Relaxed crystal structures

Na2MgSnTe4 (I222), relaxed in r2SCAN+rVV10:
{"group": "I222", "cell": {"a": 8.538, "b": 8.031, "c": 7.158}, "sites": [["Mg", "2a", 0, 0, 0], ["Sn", "2c", 0, 0, 0.5], ["Na", "2b", 0.5, 0, 0], ["Na", "2d", 0, 0.5, 0], ["Te", "8k", 0.1758, 0.1922, 0.257]]}
